Relaxed structures from a DFT study of O on F's site next to interstitial H in CaF2 (Fm-3m)

They can include metastable forms, forms that only their symmetry keeps from distorting, and reference structures, such as a clean host or a free molecule. Many lattices were held, and may come from another functional. Learned potentials proposed many of the starting structures, and made any amorphous part.

A supercell with the defect (24 Ca, 47 F, 1 H and 1 O atoms), relaxed in r2SCAN:
73
Lattice="2.7193 5.4386 8.1578 -5.4386 -2.7193 8.1578 10.8771 -2.7193 2.7193" pbc="T T T"
Ca 0.018 0.02 0.094
Ca 2.731 -0.011 2.721
F -1.362 -1.361 4.091
F 1.361 -1.366 4.084
F 4.082 -1.367 4.083
F 6.802 -1.362 4.077
F 9.519 -1.348 4.1
F 1.362 1.341 4.077
F 4.098 1.33 4.063
Ca 8.154 -2.723 5.449
Ca -0.006 -0.007 5.441
Ca 5.452 -0.015 5.437
Ca 2.739 2.627 5.422
F -1.37 -1.357 6.8
F 1.358 -1.366 6.802
F 4.078 -1.371 6.798
F 6.799 -1.366 6.799
F 9.518 -1.359 6.803
F 1.363 1.328 6.795
F 4.092 1.338 6.795
F 6.795 1.355 6.794
Ca -0.012 -2.708 8.157
Ca 5.431 -2.722 8.165
Ca 2.72 -0.005 8.162
Ca 8.151 -0.006 8.159
Ca 5.44 2.718 8.154
F 1.341 -4.064 9.517
F 6.788 -4.087 9.535
F 4.076 -4.041 9.519
F -1.358 -1.352 9.515
F 1.358 -1.355 9.517
F 6.798 -1.365 9.511
F -4.061 -1.343 9.544
F 4.081 -1.342 9.519
F 9.528 -1.347 9.515
F -1.345 1.375 9.504
F 1.366 1.372 9.508
F 4.076 1.366 9.514
F 6.79 1.359 9.518
F 9.483 1.364 9.513
O 12.302 1.427 9.452
F 4.089 4.08 9.535
F 6.794 4.077 9.516
F 1.365 4.084 9.551
Ca 10.917 0.041 10.839
Ca 2.722 -2.715 10.876
Ca 8.165 -2.705 10.875
Ca 0.001 0.01 10.863
Ca 5.438 0.002 10.874
Ca 2.719 2.714 10.884
Ca 8.153 2.716 10.882
F 1.361 -1.358 12.232
F 4.079 -1.359 12.236
F 6.802 -1.353 12.219
F -1.369 1.343 12.243
F 1.351 1.359 12.232
F 4.08 1.357 12.234
F 6.799 1.359 12.24
F 9.53 1.367 12.23
Ca 5.442 -2.705 13.606
Ca 2.706 -0.001 13.584
Ca 8.162 -0.005 13.586
Ca -0.004 2.713 13.603
Ca 5.438 2.716 13.598
F 4.061 -1.356 14.948
F 6.8 -1.357 14.919
F 4.051 1.371 14.939
F 6.785 1.347 14.967
F 9.507 1.349 14.962
F -1.326 1.356 14.955
F 1.368 1.36 14.955
Ca 5.346 0.019 16.299
H 7.42 -0.737 17.054

A supercell with the defect (24 Ca, 47 F, 1 H and 1 O atoms), relaxed in HSE06:
73
Lattice="2.7193 5.4386 8.1578 -5.4386 -2.7193 8.1578 10.8771 -2.7193 2.7193" pbc="T T T"
Ca 0.017 0.02 0.094
Ca 2.73 -0.011 2.722
F -1.364 -1.363 4.091
F 1.361 -1.367 4.084
F 4.081 -1.37 4.083
F 6.803 -1.36 4.077
F 9.519 -1.349 4.099
F 1.361 1.339 4.078
F 4.098 1.332 4.064
Ca 8.154 -2.724 5.449
Ca -0.006 -0.007 5.441
Ca 5.452 -0.015 5.438
Ca 2.738 2.627 5.423
F -1.369 -1.355 6.8
F 1.358 -1.366 6.802
F 4.079 -1.37 6.798
F 6.798 -1.368 6.799
F 9.519 -1.359 6.803
F 1.365 1.333 6.796
F 4.089 1.336 6.796
F 6.795 1.354 6.795
Ca -0.012 -2.708 8.157
Ca 5.43 -2.723 8.165
Ca 2.72 -0.006 8.163
Ca 8.151 -0.007 8.159
Ca 5.439 2.718 8.154
O 12.306 1.432 9.448
F 1.339 -4.067 9.518
F 6.787 -4.089 9.535
F 4.075 -4.038 9.519
F -1.36 -1.354 9.516
F 1.359 -1.355 9.518
F 6.8 -1.363 9.51
F -4.061 -1.342 9.544
F 4.079 -1.343 9.519
F 9.528 -1.348 9.515
F -1.345 1.375 9.505
F 1.365 1.37 9.509
F 4.077 1.368 9.514
F 6.79 1.359 9.518
F 9.488 1.365 9.512
F 1.366 4.085 9.549
F 4.087 4.081 9.534
F 6.795 4.078 9.516
Ca 10.919 0.042 10.838
Ca 2.721 -2.715 10.876
Ca 8.165 -2.705 10.875
Ca 0.001 0.01 10.864
Ca 5.438 0.003 10.874
Ca 2.719 2.714 10.884
Ca 8.152 2.716 10.883
F 1.36 -1.358 12.233
F 4.08 -1.358 12.236
F 6.8 -1.355 12.218
F -1.369 1.341 12.242
F 1.353 1.36 12.232
F 4.078 1.355 12.235
F 6.799 1.359 12.24
F 9.528 1.366 12.23
Ca 5.442 -2.705 13.605
Ca 2.706 -0.001 13.584
Ca 8.161 -0.006 13.586
Ca -0.004 2.712 13.604
Ca 5.438 2.715 13.599
F 4.059 -1.358 14.948
F 6.801 -1.357 14.916
F 4.054 1.372 14.941
F 6.785 1.346 14.966
F 9.508 1.349 14.962
F -1.324 1.356 14.955
F 1.367 1.358 14.955
Ca 5.346 0.019 16.3
H 7.421 -0.735 17.052

A supercell with the defect (24 Ca, 47 F, 1 H and 1 O atoms), relaxed in PBEsol:
73
Lattice="2.7193 5.4386 8.1578 -5.4386 -2.7193 8.1578 10.8771 -2.7193 2.7193" pbc="T T T"
Ca 0.016 0.02 0.097
Ca 2.731 -0.011 2.722
F -1.363 -1.363 4.091
F 1.361 -1.367 4.084
F 4.081 -1.37 4.083
F 6.803 -1.361 4.077
F 9.518 -1.349 4.1
F 1.361 1.339 4.079
F 4.098 1.33 4.063
Ca 8.153 -2.724 5.449
Ca -0.007 -0.008 5.441
Ca 5.452 -0.015 5.437
Ca 2.737 2.624 5.424
F -1.368 -1.355 6.8
F 1.357 -1.366 6.802
F 4.079 -1.37 6.799
F 6.798 -1.368 6.798
F 9.519 -1.358 6.803
F 1.364 1.332 6.798
F 4.089 1.336 6.795
F 6.795 1.355 6.795
Ca -0.013 -2.708 8.157
Ca 5.43 -2.724 8.165
Ca 2.719 -0.006 8.164
Ca 8.15 -0.007 8.159
Ca 5.439 2.718 8.153
O 12.304 1.43 9.45
F 1.339 -4.067 9.517
F 6.787 -4.089 9.535
F 4.077 -4.039 9.518
F -1.359 -1.353 9.515
F 1.359 -1.355 9.518
F 6.799 -1.363 9.51
F -4.061 -1.341 9.546
F 4.079 -1.343 9.52
F 9.528 -1.348 9.514
F -1.345 1.376 9.504
F 1.365 1.371 9.509
F 4.076 1.368 9.514
F 6.79 1.359 9.517
F 9.487 1.365 9.513
F 1.366 4.085 9.55
F 4.087 4.081 9.534
F 6.795 4.078 9.517
Ca 10.92 0.044 10.836
Ca 2.722 -2.715 10.876
Ca 8.166 -2.705 10.876
Ca 0 0.011 10.863
Ca 5.438 0.003 10.874
Ca 2.719 2.713 10.885
Ca 8.152 2.716 10.883
F 1.36 -1.358 12.233
F 4.081 -1.358 12.236
F 6.8 -1.354 12.218
F -1.369 1.341 12.242
F 1.353 1.36 12.232
F 4.078 1.355 12.234
F 6.8 1.36 12.24
F 9.529 1.367 12.23
Ca 5.443 -2.704 13.606
Ca 2.706 -0.001 13.584
Ca 8.161 -0.006 13.586
Ca -0.005 2.712 13.604
Ca 5.438 2.715 13.599
F 4.06 -1.357 14.948
F 6.803 -1.356 14.918
F 4.052 1.372 14.94
F 6.784 1.346 14.966
F 9.508 1.349 14.963
F -1.326 1.358 14.953
F 1.366 1.358 14.955
Ca 5.344 0.018 16.301
H 7.43 -0.728 17.044

A supercell with the defect (24 Ca, 47 F, 1 H and 1 O atoms), relaxed in RPBE:
73
Lattice="2.7193 5.4386 8.1578 -5.4386 -2.7193 8.1578 10.8771 -2.7193 2.7193" pbc="T T T"
Ca 0.016 0.019 0.092
Ca 2.731 -0.011 2.721
F -1.364 -1.363 4.09
F 1.361 -1.366 4.084
F 4.081 -1.369 4.084
F 6.803 -1.361 4.077
F 9.517 -1.349 4.1
F 1.359 1.339 4.078
F 4.099 1.331 4.062
Ca 8.153 -2.724 5.449
Ca -0.007 -0.007 5.441
Ca 5.451 -0.015 5.438
Ca 2.736 2.628 5.424
F -1.369 -1.355 6.799
F 1.358 -1.365 6.802
F 4.079 -1.37 6.798
F 6.798 -1.369 6.799
F 9.519 -1.359 6.803
F 1.363 1.335 6.798
F 4.09 1.336 6.797
F 6.796 1.355 6.795
Ca -0.012 -2.708 8.157
Ca 5.43 -2.724 8.165
Ca 2.72 -0.006 8.164
Ca 8.151 -0.007 8.159
Ca 5.439 2.718 8.154
O 12.305 1.43 9.449
F 1.339 -4.066 9.519
F 6.787 -4.089 9.535
F 4.074 -4.041 9.52
F -1.36 -1.353 9.514
F 1.359 -1.355 9.518
F 6.799 -1.364 9.51
F -4.059 -1.34 9.545
F 4.08 -1.344 9.52
F 9.528 -1.348 9.515
F -1.343 1.378 9.503
F 1.365 1.371 9.509
F 4.077 1.367 9.514
F 6.791 1.358 9.518
F 9.49 1.364 9.514
F 1.365 4.084 9.547
F 4.088 4.079 9.534
F 6.796 4.078 9.517
Ca 10.919 0.043 10.837
Ca 2.721 -2.715 10.877
Ca 8.166 -2.705 10.875
Ca 0 0.011 10.863
Ca 5.438 0.003 10.874
Ca 2.719 2.713 10.884
Ca 8.153 2.716 10.883
F 1.36 -1.358 12.233
F 4.081 -1.357 12.236
F 6.8 -1.354 12.218
F -1.37 1.341 12.242
F 1.352 1.36 12.232
F 4.078 1.355 12.234
F 6.8 1.36 12.241
F 9.528 1.366 12.23
Ca 5.442 -2.705 13.605
Ca 2.706 -0.001 13.584
Ca 8.162 -0.005 13.586
Ca -0.005 2.712 13.603
Ca 5.438 2.715 13.599
F 4.059 -1.359 14.947
F 6.8 -1.358 14.919
F 4.053 1.373 14.94
F 6.785 1.345 14.966
F 9.508 1.349 14.962
F -1.327 1.355 14.956
F 1.366 1.358 14.956
Ca 5.348 0.018 16.301
H 7.426 -0.731 17.048
